Relaxed structures from a DFT study of the aqueous equilibrium [Co(H2O)6]³⁺ + C2H4NO2⁻ ⇌ [Co(C2H4NO2)(H2O)4]²⁺ + 2 H2O; ligand, in any protonation state: glycinate

They can include metastable forms and fragments. Learned potentials proposed many of the starting structures.

A dissolved species (2 C, 1 Co, 12 H, 1 N and 6 O atoms, charge +2, singlet), relaxed in B3LYP-D4 in a continuum of water:
22
pbc="F F F"
Co -0.398 -0.059 -0.267
N 0.44 -0.343 1.433
C 1.755 0.337 1.46
C 2.184 0.685 0.045
O 1.245 0.573 -0.86
O 3.313 1.073 -0.225
H 0.544 -1.353 1.567
H -0.175 0.006 2.175
H 1.671 1.277 2.024
H 2.514 -0.293 1.943
O -2.127 -0.703 0.379
O -1.24 0.26 -2.014
O -0.891 1.71 0.313
O 0.117 -1.839 -0.791
H -2.78 -0.756 -0.342
H 0.845 -1.833 -1.44
H -1.843 1.898 0.218
H -1.156 1.182 -2.316
H -0.873 -0.287 -2.732
H -0.604 -2.363 -1.188
H -0.422 2.413 -0.175
H -2.119 -1.584 0.795

A dissolved species (2 C, 1 Co, 12 H, 1 N and 6 O atoms, charge +2, singlet), relaxed in B3LYP-D4 in a continuum of water:
22
pbc="F F F"
Co -0.392 -0.041 -0.278
N 0.365 -0.27 1.467
C 1.819 0.011 1.422
C 2.168 0.731 0.13
O 1.214 0.753 -0.766
O 3.268 1.229 -0.069
H 0.18 -1.223 1.795
H -0.114 0.374 2.104
H 2.129 0.615 2.285
H 2.378 -0.935 1.44
O -2.07 -0.905 0.233
O -1.143 0.195 -2.078
O -1.069 1.678 0.265
O 0.304 -1.772 -0.76
H -2.486 -0.571 1.049
H 0.954 -1.731 -1.486
H -2 1.829 0.02
H -1.161 1.123 -2.373
H -0.655 -0.29 -2.767
H -0.386 -2.4 -1.043
H -0.558 2.412 -0.124
H -2.744 -0.812 -0.464

A dissolved species (2 C, 1 Co, 12 H, 1 N and 6 O atoms, charge +2, singlet), relaxed in B3LYP-D4 in a continuum of water:
22
pbc="F F F"
Co -0.242 -0.331 0.253
N 0.844 1.246 0.32
C 1.095 1.738 -1.055
C 0.75 0.654 -2.062
O 0.094 -0.367 -1.573
O 1.038 0.743 -3.248
H 0.372 1.956 0.889
H 1.721 1.005 0.792
H 0.449 2.604 -1.259
H 2.141 2.048 -1.176
O 1.328 -1.4 0.562
O -1.782 0.79 -0.04
O -0.615 -0.259 2.171
O -1.363 -1.943 0.159
H 1.651 -1.821 -0.256
H 1.195 -2.119 1.208
H -2.494 0.65 0.611
H -2.183 0.659 -0.919
H 0.168 -0.254 2.751
H -1.154 -1.018 2.459
H -2.127 -1.848 -0.438
H -0.885 -2.734 -0.15

A dissolved species (2 C, 1 Co, 12 H, 1 N and 6 O atoms, charge +2, singlet), relaxed in B3LYP-D4 in a continuum of water:
22
pbc="F F F"
Co -0.469 0.001 -0.184
N 0.964 -0.689 0.883
C 2.136 0.21 0.772
C 1.983 1.104 -0.447
O 0.797 1.092 -0.997
O 2.896 1.802 -0.87
H 1.186 -1.629 0.539
H 0.662 -0.79 1.858
H 3.069 -0.365 0.706
H 2.188 0.857 1.659
O -1.837 -1.175 0.573
O -1.867 0.836 -1.278
O -0.13 -1.361 -1.504
O -0.756 1.366 1.152
H -1.392 2.033 0.834
H -0.93 -1.61 -2.003
H -2.147 -0.961 1.47
H -2.627 0.252 -1.454
H -1.548 1.135 -2.148
H -1.603 -2.121 0.59
H 0.515 -1.056 -2.169
H -1.089 1.068 2.018

A dissolved species (2 C, 1 Co, 12 H, 1 N and 6 O atoms, charge +2, singlet), relaxed in B3LYP-D4 in a continuum of water:
22
pbc="F F F"
Co -0.419 -0.002 -0.16
N 1.013 -0.674 0.923
C 2.193 0.211 0.793
C 2.048 1.076 -0.447
O 0.855 1.075 -0.983
O 2.97 1.746 -0.895
H 1.229 -1.624 0.604
H 0.702 -0.74 1.898
H 3.121 -0.375 0.743
H 2.249 0.879 1.664
O -1.741 -1.124 0.745
O -1.805 0.8 -1.303
O -0.071 -1.388 -1.449
O -0.717 1.365 1.165
H -0.722 2.263 0.785
H -0.875 -1.841 -1.763
H -1.512 -2.069 0.815
H -2.614 1.059 -0.825
H -2.102 0.24 -2.042
H -2.622 -1.099 0.328
H 0.38 -1.044 -2.242
H -1.559 1.264 1.646

A dissolved species (2 C, 1 Co, 12 H, 1 N and 6 O atoms, charge +2, singlet), relaxed in B3LYP-D4 in a continuum of water:
22
pbc="F F F"
Co -0.082 0.406 0.173
N -0.449 -1.091 -0.965
C 0.541 -2.162 -0.714
C 1.748 -1.582 0.004
O 1.575 -0.38 0.489
O 2.793 -2.204 0.145
H -0.401 -0.766 -1.936
H -1.405 -1.421 -0.798
H 0.097 -2.927 -0.06
H 0.849 -2.641 -1.653
O 0.398 1.874 1.393
O -1.839 1.192 -0.165
O 0.664 1.344 -1.333
O -0.83 -0.586 1.644
H -0.272 2.06 2.076
H -1.934 2.094 0.192
H 0.339 2.258 -1.434
H -0.237 -0.616 2.417
H -2.084 1.257 -1.106
H -1.681 -0.231 1.96
H 1.636 1.399 -1.284
H 0.573 2.725 0.954

A dissolved species (2 C, 1 Co, 14 H, 1 N and 7 O atoms, charge +2, quintet), relaxed in B3LYP-D4 in a continuum of water:
25
pbc="F F F"
Co -0.781 -1.134 0.497
N 1.797 2.473 -0.931
C 0.461 2.508 -1.579
C -0.417 1.341 -1.149
O 0.093 0.533 -0.306
O -1.556 1.265 -1.647
H 2.315 1.617 -1.17
H 1.723 2.507 0.095
H -0.031 3.453 -1.312
H 0.601 2.48 -2.668
O 1.088 -1.209 1.514
O -1.401 -0.071 2.228
O -1.251 -2.86 1.537
O -2.304 -0.923 -0.396
O 0.172 -2.402 -0.913
H 2.368 3.277 -1.229
H -2.253 -0.106 -0.98
H 1.492 -2.09 1.586
H 1.765 -0.636 1.116
H -0.649 0.253 2.752
H -1.926 0.718 2.014
H -1.313 -2.792 2.505
H -0.722 -3.654 1.349
H -0.326 -2.466 -1.746
H 1.055 -2.082 -1.167

A dissolved species (2 C, 1 Co, 12 H, 1 N and 6 O atoms, charge +2, quintet), relaxed in B3LYP-D4 in a continuum of water:
22
pbc="F F F"
Co 1.088 1.059 -0.468
N -2.24 -2.081 0.673
C -1.216 -1.486 1.566
C -0.324 -0.521 0.828
O -0.474 -0.32 -0.417
O 0.582 0.097 1.441
H -2.832 -2.743 1.194
H -1.814 -2.598 -0.11
H -0.606 -2.293 1.993
H -1.724 -0.96 2.386
O 2.328 -0.552 -1.048
O -0.396 2.547 -0.215
O 0.958 1.472 -2.443
O 2.4 2.028 0.234
H -2.86 -1.365 0.267
H 2.963 -0.793 -0.353
H 1.839 -1.37 -1.244
H -1.304 2.202 -0.255
H -0.329 2.996 0.645
H 0.164 1.927 -2.774
H 1.172 0.77 -3.081
H 2.624 1.983 1.181

A dissolved species (2 C, 1 Co, 14 H, 1 N and 7 O atoms, charge +2, quintet), relaxed in B3LYP-D4 in a continuum of water:
25
pbc="F F F"
Co 0.454 -0.437 -0.666
N -1.108 1.272 2.338
C -2.068 1.411 1.368
C -1.388 2.091 -0.042
O -0.423 1.463 -0.509
O -1.966 3.105 -0.393
H -0.999 1.987 3.059
H -0.33 0.61 2.204
H -2.887 2.071 1.666
H -2.403 0.452 0.944
O 1.112 -0.356 1.369
O 2.163 0.629 -1.35
O -0.278 -0.548 -2.639
O -1.194 -1.564 0.013
O 1.445 -2.29 -1.001
H 1.283 -1.219 1.782
H 1.917 0.169 1.513
H 2.991 0.123 -1.388
H 2.377 1.441 -0.862
H 0.033 0.144 -3.244
H -0.129 -1.389 -3.102
H -1.297 -1.633 0.976
H -1.23 -2.477 -0.319
H 2.269 -2.25 -1.513
H 1.657 -2.804 -0.205

A dissolved species (2 C, 1 Co, 14 H, 1 N and 7 O atoms, charge +2, quintet), relaxed in B3LYP-D4 in a continuum of water:
25
pbc="F F F"
Co 0.331 1.325 0.467
N -0.74 -2.923 -1.109
C -0.252 -2.075 -2.225
C 0.11 -0.67 -1.765
O -0.039 -0.428 -0.522
O 0.52 0.128 -2.628
H -0.03 -3.029 -0.371
H -1.58 -2.525 -0.667
H -1.039 -2.019 -2.989
H 0.633 -2.554 -2.665
O -1.708 1.834 0.354
O 2.23 0.63 1.047
O -0.309 0.228 2.202
O 0.851 2.177 -1.009
O 0.604 2.954 1.74
H -0.983 -3.866 -1.445
H -2.081 2.237 1.157
H -2.283 1.077 0.15
H 2.347 -0.324 0.898
H 2.464 0.779 1.979
H 0.241 -0.544 2.418
H -1.22 -0.107 2.158
H 0.808 1.562 -1.802
H 1.307 2.87 2.407
H -0.182 3.262 2.222

A dissolved species with 12 outer waters (2 C, 1 Co, 36 H, 1 N and 18 O atoms, charge +2, singlet), relaxed in B3LYP-D4 in a continuum of water:
58
pbc="F F F"
Co -0.182 -0.7 0.447
N 0.361 -0.825 2.294
C 1.785 -0.456 2.423
C 2.259 0.256 1.171
O 1.476 0.141 0.139
O 3.327 0.869 1.123
H 0.19 -1.766 2.683
H -0.229 -0.169 2.813
H 1.958 0.174 3.306
H 2.393 -1.366 2.526
O -1.913 -1.542 0.701
O -0.677 -0.512 -1.433
O -0.98 0.997 0.864
O 0.65 -2.411 0.128
H -2.199 -1.697 1.655
H 0.861 -2.532 -0.836
H -1.896 1.036 0.476
H -0.526 0.416 -1.792
H -0.152 -1.124 -2.003
H 0.095 -3.194 0.396
H -0.475 1.806 0.539
H -2.593 -0.939 0.312
O 0.197 3.154 -0.022
H 1.18 3.209 -0.15
H -0.117 4.032 0.3
O -3.124 1.593 -2.727
H -2.152 1.749 -2.757
H -3.3 0.955 -3.435
O -0.695 5.595 0.871
H -1.398 5.961 0.311
H -1.087 5.555 1.758
O 2.856 3.107 -0.601
H 3.139 2.303 -0.116
H 2.748 2.822 -1.534
O -0.396 1.94 -2.387
H 0.465 2.02 -2.858
H -0.272 2.485 -1.571
O -0.681 -4.591 0.945
H -0.278 -5.428 0.663
H -1.618 -4.659 0.699
O -2.615 -1.996 3.2
H -1.879 -2.602 3.46
H -3.423 -2.528 3.264
O 2.233 2.147 -3.206
H 2.629 2.413 -4.05
H 2.561 1.233 -3.021
O 1.065 -2.292 -2.503
H 1.859 -1.711 -2.604
H 1.085 -2.956 -3.208
O -0.327 -3.446 3.427
H -0.399 -4.024 2.635
H 0.035 -3.993 4.139
O 2.872 -0.317 -2.235
H 3.804 -0.48 -2.023
H 2.438 -0.117 -1.373
O -3.377 0.581 -0.229
H -3.363 0.919 -1.165
H -4.2 0.901 0.171

A dissolved species with 12 outer waters (2 C, 1 Co, 36 H, 1 N and 18 O atoms, charge +2, singlet), relaxed in B3LYP-D4 in a continuum of water:
58
pbc="F F F"
Co -0.542 0.257 0.764
N 0.083 -0.295 2.499
C 1.386 0.344 2.778
C 2.007 0.816 1.477
O 1.2 0.896 0.472
O 3.202 1.124 1.394
H 0.179 -1.325 2.501
H -0.61 -0.042 3.207
H 1.24 1.231 3.413
H 2.065 -0.344 3.298
O -2.319 -0.431 1.153
O -1.071 0.864 -1.032
O -1.092 1.926 1.541
O -0.014 -1.432 0.057
H -2.907 -0.382 0.357
H 0.828 -1.415 -0.473
H -1.996 2.187 1.203
H -0.762 1.796 -1.205
H -0.612 0.339 -1.747
H -0.72 -1.887 -0.491
H -0.475 2.691 1.334
H -2.297 -1.401 1.402
O -3.531 2.55 0.661
H -3.819 1.813 0.097
H -3.539 3.324 0.076
O 2.061 1.856 -2.936
H 2.764 1.478 -2.348
H 2.523 2.245 -3.694
O -1.999 -2.725 -1.129
H -2.648 -2.014 -1.309
H -2.249 -3.061 -0.244
O 3.803 0.611 -1.241
H 3.696 0.895 -0.3
H 4.757 0.58 -1.41
O 0.324 -0.254 -3.05
H -0.118 -0.404 -3.899
H 0.932 0.515 -3.186
O 2.313 -3.679 0.466
H 2.271 -3.038 -0.275
H 2.248 -4.552 0.05
O -3.555 -0.349 -1.249
H -2.893 0.311 -1.536
H -4.419 -0.038 -1.561
O -2.163 -3.038 1.673
H -2.755 -3.45 2.32
H -1.239 -3.205 1.991
O 0.447 -3.226 2.444
H 1.103 -3.42 1.728
H 0.718 -3.758 3.206
O 0.517 3.925 0.917
H 0.148 4.799 1.116
H 0.425 3.816 -0.061
O 2.167 -1.626 -1.483
H 1.604 -1.348 -2.238
H 2.813 -0.889 -1.374
O 0.066 3.21 -1.67
H -0.376 3.81 -2.289
H 0.832 2.819 -2.164
